Relaxed surfaces of Ti12S16Pd9Se8 (R-3m)

Miller indices refer to the conventional cell with roughly a = 7.0 Å, c = 58.0 Å. A slab's termination, or an adsorbate's site, needn't be the most stable one. Unless it was free, the lattice is the bulk crystal's, which may come from another functional.

A (0001) slab (18 Pd, 32 S, 16 Se and 24 Ti atoms), relaxed in RPBE:
90
Lattice="7.1049 0 0 0 12.306 0 0 0 34.5752" pbc="T T F"
Pd 0 12.302 7.858
Se 1.884 1.14 8.982
Se 5.221 1.14 8.982
Se 0 4.136 9.048
Se 0 10.092 8.987
Se 3.552 10.242 9.004
Se 3.552 4.155 9.083
Se 1.796 7.142 9.076
Se 5.309 7.142 9.076
Ti 0 0.021 10.598
Ti 1.827 9.218 10.631
Ti 5.278 9.218 10.631
Ti 3.552 12.25 10.615
Ti 1.739 3.155 10.671
Ti 5.365 3.155 10.671
Ti 0 6.148 10.667
Ti 3.552 6.166 10.689
S 3.552 2.047 11.857
S 0 8.24 11.894
S 1.777 11.305 11.987
S 5.328 11.305 11.987
S 0 2.012 12.058
S 1.75 5.124 12.122
S 5.354 5.124 12.122
S 3.552 8.243 12.114
Pd 3.552 0.319 13.513
Pd 2.045 2.944 13.513
Pd 5.06 2.944 13.513
Pd 3.552 6.127 13.488
Pd 0 6.496 13.526
Pd 1.518 9.205 13.517
Pd 5.587 9.205 13.517
Pd 0 11.973 13.529
S 0 0 15.892
S 1.764 3.08 15.886
S 5.341 3.08 15.886
S 0 6.144 15.891
S 3.552 6.153 15.895
S 1.788 9.235 15.894
S 5.317 9.235 15.894
S 3.552 12.295 15.882
Ti 0 2.051 17.288
Ti 3.552 2.051 17.288
Ti 1.774 5.119 17.288
Ti 5.331 5.119 17.288
Ti 0 8.204 17.288
Ti 3.552 8.204 17.288
Ti 1.774 11.289 17.287
Ti 5.331 11.289 17.287
S 1.764 1.022 18.689
S 5.341 1.022 18.689
S 0 4.102 18.683
S 3.552 4.113 18.693
S 1.788 7.173 18.682
S 5.317 7.173 18.682
S 0 10.264 18.684
S 3.552 10.255 18.68
Pd 0 4.435 21.046
Pd 0 9.912 21.05
Pd 2.045 1.158 21.062
Pd 5.06 1.158 21.062
Pd 3.552 3.783 21.063
Pd 1.518 7.203 21.058
Pd 5.587 7.203 21.058
Pd 3.552 10.281 21.088
S 0 2.09 22.517
S 3.552 8.165 22.461
S 1.75 11.284 22.454
S 5.354 11.284 22.454
S 1.777 5.103 22.588
S 5.328 5.103 22.588
S 3.552 2.055 22.718
S 0 8.168 22.681
Ti 1.739 0.947 23.904
Ti 5.365 0.947 23.904
Ti 1.827 7.19 23.945
Ti 5.278 7.19 23.945
Ti 3.552 10.242 23.886
Ti 0 10.26 23.909
Ti 0 4.081 23.978
Ti 3.552 4.158 23.96
Se 1.796 9.266 25.499
Se 5.309 9.266 25.499
Se 0 12.272 25.527
Se 3.552 12.253 25.492
Se 1.884 2.962 25.594
Se 5.221 2.962 25.594
Se 3.552 6.166 25.571
Se 0 6.316 25.588
Pd 0 4.106 26.717

A (0001) slab with O added as an adsorbate (1 O, 18 Pd, 32 S, 16 Se and 24 Ti atoms), relaxed in RPBE with the first 49 atoms held:
91
Lattice="7.1049 0 0 0 12.306 0 0 0 34.5752" pbc="T T F"
Pd 0 12.302 6.608
Se 1.884 1.14 7.732
Se 5.221 1.14 7.732
Se 0 10.092 7.737
Se 0 4.136 7.798
Se 3.552 4.155 7.833
Se 1.796 7.142 7.826
Se 5.309 7.142 7.826
Se 3.552 10.242 7.754
Ti 0 0.021 9.348
Ti 1.739 3.155 9.421
Ti 5.365 3.155 9.421
Ti 0 6.148 9.417
Ti 3.552 6.166 9.439
Ti 1.827 9.218 9.381
Ti 5.278 9.218 9.381
Ti 3.552 12.25 9.365
S 3.552 2.047 10.607
S 0 8.24 10.644
S 1.777 11.305 10.737
S 5.328 11.305 10.737
S 0 2.012 10.808
S 1.75 5.124 10.872
S 5.354 5.124 10.872
S 3.552 8.243 10.864
Pd 3.552 6.127 12.238
Pd 3.552 0.319 12.263
Pd 2.045 2.944 12.263
Pd 5.06 2.944 12.263
Pd 0 6.496 12.276
Pd 1.518 9.205 12.267
Pd 5.587 9.205 12.267
Pd 0 11.973 12.279
S 0 0 14.642
S 1.764 3.08 14.636
S 5.341 3.08 14.636
S 0 6.144 14.641
S 3.552 6.153 14.645
S 1.788 9.235 14.644
S 5.317 9.235 14.644
S 3.552 12.295 14.632
Ti 0 2.051 16.038
Ti 3.552 2.051 16.038
Ti 1.774 5.119 16.038
Ti 5.331 5.119 16.038
Ti 0 8.204 16.038
Ti 3.552 8.204 16.038
Ti 1.774 11.289 16.037
Ti 5.331 11.289 16.037
S 3.556 4.105 17.401
S 7.072 4.084 17.411
S 1.791 7.162 17.402
S 5.326 7.197 17.44
S 0.014 10.259 17.445
S 3.548 10.265 17.421
S 1.783 1.014 17.457
S 5.346 1.028 17.459
Pd 6.318 4.523 19.637
Pd 3.536 3.678 19.702
Pd 2.147 1.086 19.85
Pd 1.605 7.25 19.79
Pd 5.635 7.437 19.795
Pd 3.411 9.727 19.75
Pd 0.208 9.896 19.847
Pd 5.177 1.254 19.867
S 1.494 4.887 20.214
S 1.987 11.225 21.167
S 5.526 11.264 21.182
S 0.234 1.962 21.309
S 3.819 8.046 21.338
S 0.201 8.082 21.522
S 3.739 2.174 21.559
S 5.608 5.063 21.835
Ti 0.659 4.125 22.318
Ti 3.781 10.263 22.605
Ti 1.963 0.822 22.678
Ti 5.546 0.967 22.728
Ti 2.107 7.222 22.664
Ti 0.174 10.254 22.654
O 2.218 5.336 22.905
Ti 5.511 7.35 22.869
Ti 3.744 4.003 23.177
Se 1.976 9.126 24.253
Se 5.51 9.412 24.325
Se 0.209 12.208 24.296
Se 3.744 12.154 24.265
Se 2.033 2.71 24.505
Se 5.382 2.762 24.62
Se 4.068 6.126 24.811
Pd 0.218 4.27 24.944
Se 6.405 6.475 25.262

A (0001) slab (18 Pd, 32 S, 16 Se and 24 Ti atoms), relaxed in RPBE with the first 49 atoms held:
90
Lattice="7.1049 0 0 0 12.306 0 0 0 34.5752" pbc="T T F"
Pd 0 12.302 6.608
Se 1.884 1.14 7.732
Se 5.221 1.14 7.732
Se 0 10.092 7.737
Se 0 4.136 7.798
Se 3.552 4.155 7.833
Se 1.796 7.142 7.826
Se 5.309 7.142 7.826
Se 3.552 10.242 7.754
Ti 0 0.021 9.348
Ti 1.739 3.155 9.421
Ti 5.365 3.155 9.421
Ti 0 6.148 9.417
Ti 3.552 6.166 9.439
Ti 1.827 9.218 9.381
Ti 5.278 9.218 9.381
Ti 3.552 12.25 9.365
S 3.552 2.047 10.607
S 0 8.24 10.644
S 1.777 11.305 10.737
S 5.328 11.305 10.737
S 0 2.012 10.808
S 1.75 5.124 10.872
S 5.354 5.124 10.872
S 3.552 8.243 10.864
Pd 3.552 6.127 12.238
Pd 3.552 0.319 12.263
Pd 2.045 2.944 12.263
Pd 5.06 2.944 12.263
Pd 0 6.496 12.276
Pd 1.518 9.205 12.267
Pd 5.587 9.205 12.267
Pd 0 11.973 12.279
S 0 0 14.642
S 1.764 3.08 14.636
S 5.341 3.08 14.636
S 0 6.144 14.641
S 3.552 6.153 14.645
S 1.788 9.235 14.644
S 5.317 9.235 14.644
S 3.552 12.295 14.632
Ti 0 2.051 16.038
Ti 3.552 2.051 16.038
Ti 1.774 5.119 16.038
Ti 5.331 5.119 16.038
Ti 0 8.204 16.038
Ti 3.552 8.204 16.038
Ti 1.774 11.289 16.037
Ti 5.331 11.289 16.037
S 1.764 1.009 17.448
S 5.336 1.019 17.445
S 0.041 4.07 17.41
S 3.508 4.07 17.449
S 1.784 7.172 17.429
S 5.323 7.221 17.423
S 0.003 10.274 17.432
S 3.554 10.272 17.428
Pd 5.525 5.006 18.893
Pd 5.549 7.667 19.72
Pd 1.923 1.033 19.848
Pd 5.157 1.109 19.84
Pd 3.293 3.61 19.784
Pd 1.631 7.417 19.792
Pd 3.565 9.929 19.815
Pd 0.081 10.025 19.824
S 1.817 11.163 21.222
S 5.374 11.164 21.208
S 0.035 1.969 21.302
S 1.76 4.976 21.313
S 5.438 4.967 21.316
S 3.583 8.021 21.289
S 3.575 1.924 21.439
S 0.043 8.073 21.439
Ti 3.579 4.04 22.639
Ti 1.78 0.83 22.676
Ti 5.397 0.834 22.668
Ti 0.05 3.956 22.75
Ti 1.858 7.046 22.711
Ti 5.332 7.077 22.686
Ti 3.589 10.126 22.652
Ti 0.04 10.16 22.674
Se 1.946 2.849 24.324
Se 5.249 2.853 24.313
Se 3.603 6.023 24.294
Se 0.038 6.165 24.335
Se 1.831 9.133 24.261
Se 5.354 9.13 24.256
Se 3.594 12.128 24.26
Se 0.031 12.16 24.297
Pd 0.041 3.949 25.467

A (0001) slab with O2H added as an adsorbate (1 H, 2 O, 18 Pd, 32 S, 16 Se and 24 Ti atoms), relaxed in RPBE with the first 49 atoms held:
93
Lattice="7.1049 0 0 0 12.306 0 0 0 34.5752" pbc="T T F"
Pd 0 12.302 6.608
Se 1.884 1.14 7.732
Se 5.221 1.14 7.732
Se 0 10.092 7.737
Se 0 4.136 7.798
Se 3.552 4.155 7.833
Se 1.796 7.142 7.826
Se 5.309 7.142 7.826
Se 3.552 10.242 7.754
Ti 0 0.021 9.348
Ti 1.739 3.155 9.421
Ti 5.365 3.155 9.421
Ti 0 6.148 9.417
Ti 3.552 6.166 9.439
Ti 1.827 9.218 9.381
Ti 5.278 9.218 9.381
Ti 3.552 12.25 9.365
S 3.552 2.047 10.607
S 0 8.24 10.644
S 1.777 11.305 10.737
S 5.328 11.305 10.737
S 0 2.012 10.808
S 1.75 5.124 10.872
S 5.354 5.124 10.872
S 3.552 8.243 10.864
Pd 3.552 6.127 12.238
Pd 3.552 0.319 12.263
Pd 2.045 2.944 12.263
Pd 5.06 2.944 12.263
Pd 0 6.496 12.276
Pd 1.518 9.205 12.267
Pd 5.587 9.205 12.267
Pd 0 11.973 12.279
S 0 0 14.642
S 1.764 3.08 14.636
S 5.341 3.08 14.636
S 0 6.144 14.641
S 3.552 6.153 14.645
S 1.788 9.235 14.644
S 5.317 9.235 14.644
S 3.552 12.295 14.632
Ti 0 2.051 16.038
Ti 3.552 2.051 16.038
Ti 1.774 5.119 16.038
Ti 5.331 5.119 16.038
Ti 0 8.204 16.038
Ti 3.552 8.204 16.038
Ti 1.774 11.289 16.037
Ti 5.331 11.289 16.037
S 1.772 1.025 17.437
S 5.335 1.023 17.433
S 0.005 4.099 17.45
S 3.556 4.113 17.429
S 1.784 7.179 17.422
S 5.333 7.176 17.439
S 0.006 10.258 17.417
S 3.551 10.258 17.437
Pd 3.448 3.712 19.747
Pd 4.888 1.138 19.757
Pd 1.976 1.181 19.826
Pd 0.464 4.27 19.841
Pd 1.607 7.077 19.78
Pd 5.722 7.38 19.821
Pd 6.957 10.115 19.764
Pd 3.956 10.52 19.815
S 3.848 8.381 21.211
S 2.049 11.427 21.21
S 0.276 2.216 21.309
S 2.122 5.281 21.334
S 5.662 5.298 21.257
S 0.316 8.371 21.345
S 5.642 11.5 21.275
S 3.831 2.25 21.594
Ti 1.992 1.048 22.664
Ti 5.669 1.092 22.701
Ti 0.344 4.268 22.748
Ti 3.945 4.478 22.682
Ti 2.114 7.384 22.659
Ti 5.614 7.383 22.656
Ti 0.295 10.397 22.657
Ti 3.839 10.407 22.659
Se 0.295 0.117 24.318
Se 3.848 0.115 24.269
Se 2.153 3.184 24.258
Se 5.632 3.231 24.339
Se 0.312 6.429 24.272
Se 3.878 6.394 24.306
Se 2.091 9.415 24.26
Se 5.621 9.416 24.253
Pd 0.383 4.15 25.721
O 1.566 4.718 27.227
H 0.677 6.272 27.862
O 0.538 5.314 28.025

A (0001) slab (18 Pd, 32 S, 16 Se and 24 Ti atoms), relaxed in RPBE with the first 49 atoms held:
90
Lattice="7.1049 0 0 0 12.306 0 0 0 34.5752" pbc="T T F"
Pd 0 12.302 6.608
Se 1.884 1.14 7.732
Se 5.221 1.14 7.732
Se 0 10.092 7.737
Se 0 4.136 7.798
Se 3.552 4.155 7.833
Se 1.796 7.142 7.826
Se 5.309 7.142 7.826
Se 3.552 10.242 7.754
Ti 0 0.021 9.348
Ti 1.739 3.155 9.421
Ti 5.365 3.155 9.421
Ti 0 6.148 9.417
Ti 3.552 6.166 9.439
Ti 1.827 9.218 9.381
Ti 5.278 9.218 9.381
Ti 3.552 12.25 9.365
S 3.552 2.047 10.607
S 0 8.24 10.644
S 1.777 11.305 10.737
S 5.328 11.305 10.737
S 0 2.012 10.808
S 1.75 5.124 10.872
S 5.354 5.124 10.872
S 3.552 8.243 10.864
Pd 3.552 6.127 12.238
Pd 3.552 0.319 12.263
Pd 2.045 2.944 12.263
Pd 5.06 2.944 12.263
Pd 0 6.496 12.276
Pd 1.518 9.205 12.267
Pd 5.587 9.205 12.267
Pd 0 11.973 12.279
S 0 0 14.642
S 1.764 3.08 14.636
S 5.341 3.08 14.636
S 0 6.144 14.641
S 3.552 6.153 14.645
S 1.788 9.235 14.644
S 5.317 9.235 14.644
S 3.552 12.295 14.632
Ti 0 2.051 16.038
Ti 3.552 2.051 16.038
Ti 1.774 5.119 16.038
Ti 5.331 5.119 16.038
Ti 0 8.204 16.038
Ti 3.552 8.204 16.038
Ti 1.774 11.289 16.037
Ti 5.331 11.289 16.037
S 1.771 1.026 17.442
S 5.341 1.022 17.421
S 0.001 4.097 17.447
S 3.559 4.116 17.418
S 1.786 7.18 17.425
S 5.333 7.175 17.445
S 0.004 10.258 17.419
S 3.549 10.258 17.437
Pd 4.913 1.124 19.732
Pd 3.449 3.769 19.734
Pd 1.998 1.231 19.842
Pd 0.479 4.315 19.806
Pd 1.611 7.094 19.786
Pd 5.724 7.337 19.837
Pd 6.934 10.076 19.767
Pd 3.943 10.519 19.816
S 3.826 8.364 21.223
S 2.027 11.45 21.217
S 0.26 2.258 21.338
S 5.645 5.273 21.326
S 5.627 11.505 21.266
S 2.059 5.272 21.381
S 0.287 8.354 21.372
S 3.802 2.234 21.508
Ti 3.812 10.411 22.641
Ti 1.994 1.112 22.69
Ti 5.619 1.122 22.695
Ti 3.857 4.366 22.706
Ti 2.087 7.381 22.681
Ti 5.576 7.369 22.685
Ti 0.277 10.424 22.652
Ti 0.278 4.252 22.761
Se 5.59 9.44 24.244
Se 0.265 0.128 24.305
Se 3.825 0.122 24.273
Se 3.838 6.365 24.307
Se 0.29 6.518 24.347
Se 2.07 9.445 24.254
Se 2.18 3.151 24.363
Se 5.497 3.168 24.372
Pd 0.295 4.302 25.477

A (0001) slab with O2H added as an adsorbate (1 H, 2 O, 18 Pd, 32 S, 16 Se and 24 Ti atoms), relaxed in RPBE with the first 49 atoms held:
93
Lattice="7.1049 0 0 0 12.306 0 0 0 34.5752" pbc="T T F"
Pd 0 12.302 6.608
Se 1.884 1.14 7.732
Se 5.221 1.14 7.732
Se 0 10.092 7.737
Se 0 4.136 7.798
Se 3.552 4.155 7.833
Se 1.796 7.142 7.826
Se 5.309 7.142 7.826
Se 3.552 10.242 7.754
Ti 0 0.021 9.348
Ti 1.739 3.155 9.421
Ti 5.365 3.155 9.421
Ti 0 6.148 9.417
Ti 3.552 6.166 9.439
Ti 1.827 9.218 9.381
Ti 5.278 9.218 9.381
Ti 3.552 12.25 9.365
S 3.552 2.047 10.607
S 0 8.24 10.644
S 1.777 11.305 10.737
S 5.328 11.305 10.737
S 0 2.012 10.808
S 1.75 5.124 10.872
S 5.354 5.124 10.872
S 3.552 8.243 10.864
Pd 3.552 6.127 12.238
Pd 3.552 0.319 12.263
Pd 2.045 2.944 12.263
Pd 5.06 2.944 12.263
Pd 0 6.496 12.276
Pd 1.518 9.205 12.267
Pd 5.587 9.205 12.267
Pd 0 11.973 12.279
S 0 0 14.642
S 1.764 3.08 14.636
S 5.341 3.08 14.636
S 0 6.144 14.641
S 3.552 6.153 14.645
S 1.788 9.235 14.644
S 5.317 9.235 14.644
S 3.552 12.295 14.632
Ti 0 2.051 16.038
Ti 3.552 2.051 16.038
Ti 1.774 5.119 16.038
Ti 5.331 5.119 16.038
Ti 0 8.204 16.038
Ti 3.552 8.204 16.038
Ti 1.774 11.289 16.037
Ti 5.331 11.289 16.037
S 1.766 1.015 17.447
S 5.328 1.016 17.441
S 0.042 4.073 17.411
S 3.517 4.08 17.447
S 1.785 7.173 17.442
S 5.324 7.234 17.43
S 0.015 10.274 17.431
S 3.547 10.259 17.428
Pd 5.558 5.106 18.877
Pd 5.653 7.765 19.72
Pd 4.925 1.019 19.797
Pd 3.402 3.564 19.761
Pd 1.676 7.202 19.837
Pd 0.099 10.219 19.823
Pd 3.915 10.385 19.808
Pd 1.942 1.054 19.852
S 1.903 5.136 21.238
S 3.706 8.262 21.213
S 1.94 11.299 21.244
S 0.178 2.091 21.318
S 5.554 5.148 21.282
S 5.543 11.345 21.284
S 0.182 8.273 21.37
S 3.707 2.101 21.592
Ti 3.708 4.345 22.612
Ti 5.477 7.286 22.634
Ti 1.871 0.944 22.695
Ti 5.554 0.921 22.702
Ti 1.961 7.227 22.66
Ti 0.209 10.287 22.71
Ti 3.715 10.274 22.671
Ti 0.183 4.108 22.752
Se 5.428 3.071 24.247
Se 0.189 6.3 24.249
Se 1.979 3.087 24.306
Se 3.731 6.238 24.264
Se 1.976 9.266 24.281
Se 5.487 9.263 24.268
Se 3.725 12.287 24.282
Se 0.168 12.298 24.356
Pd 0.126 4.013 25.679
O 6.09 4.59 27.22
H 7.021 6.137 27.817
O 0.052 5.177 27.971

A (0001) slab (18 Pd, 32 S, 16 Se and 24 Ti atoms), relaxed in RPBE with the first 49 atoms held:
90
Lattice="7.1049 0 0 0 12.306 0 0 0 34.5752" pbc="T T F"
Pd 0 12.302 6.608
Se 1.884 1.14 7.732
Se 5.221 1.14 7.732
Se 0 10.092 7.737
Se 0 4.136 7.798
Se 3.552 4.155 7.833
Se 1.796 7.142 7.826
Se 5.309 7.142 7.826
Se 3.552 10.242 7.754
Ti 0 0.021 9.348
Ti 1.739 3.155 9.421
Ti 5.365 3.155 9.421
Ti 0 6.148 9.417
Ti 3.552 6.166 9.439
Ti 1.827 9.218 9.381
Ti 5.278 9.218 9.381
Ti 3.552 12.25 9.365
S 3.552 2.047 10.607
S 0 8.24 10.644
S 1.777 11.305 10.737
S 5.328 11.305 10.737
S 0 2.012 10.808
S 1.75 5.124 10.872
S 5.354 5.124 10.872
S 3.552 8.243 10.864
Pd 3.552 6.127 12.238
Pd 3.552 0.319 12.263
Pd 2.045 2.944 12.263
Pd 5.06 2.944 12.263
Pd 0 6.496 12.276
Pd 1.518 9.205 12.267
Pd 5.587 9.205 12.267
Pd 0 11.973 12.279
S 0 0 14.642
S 1.764 3.08 14.636
S 5.341 3.08 14.636
S 0 6.144 14.641
S 3.552 6.153 14.645
S 1.788 9.235 14.644
S 5.317 9.235 14.644
S 3.552 12.295 14.632
Ti 0 2.051 16.038
Ti 3.552 2.051 16.038
Ti 1.774 5.119 16.038
Ti 5.331 5.119 16.038
Ti 0 8.204 16.038
Ti 3.552 8.204 16.038
Ti 1.774 11.289 16.037
Ti 5.331 11.289 16.037
S 1.766 1.014 17.447
S 5.335 1.019 17.432
S 0.041 4.073 17.411
S 3.519 4.085 17.439
S 5.325 7.234 17.43
S 0.015 10.271 17.434
S 3.546 10.258 17.429
S 1.785 7.172 17.45
Pd 5.57 5.113 18.889
Pd 5.638 7.783 19.715
Pd 4.983 1.01 19.783
Pd 3.392 3.59 19.75
Pd 0.05 10.253 19.831
Pd 3.95 10.389 19.797
Pd 1.956 1.052 19.853
Pd 1.696 7.158 19.859
S 3.681 8.223 21.218
S 1.924 11.28 21.243
S 0.156 2.083 21.343
S 1.879 5.093 21.285
S 5.553 5.103 21.304
S 5.521 11.334 21.326
S 0.17 8.24 21.377
S 3.681 2.042 21.496
Ti 3.709 4.201 22.626
Ti 5.444 7.247 22.626
Ti 1.874 0.959 22.709
Ti 5.513 0.968 22.722
Ti 1.959 7.19 22.681
Ti 0.191 10.275 22.714
Ti 3.7 10.263 22.66
Ti 0.171 4.087 22.751
Se 2.06 3.009 24.33
Se 5.361 3.032 24.328
Se 3.721 6.186 24.252
Se 0.154 6.324 24.292
Se 1.96 9.25 24.279
Se 5.465 9.244 24.255
Se 0.152 12.284 24.348
Se 3.71 12.262 24.296
Pd 0.163 4.126 25.468
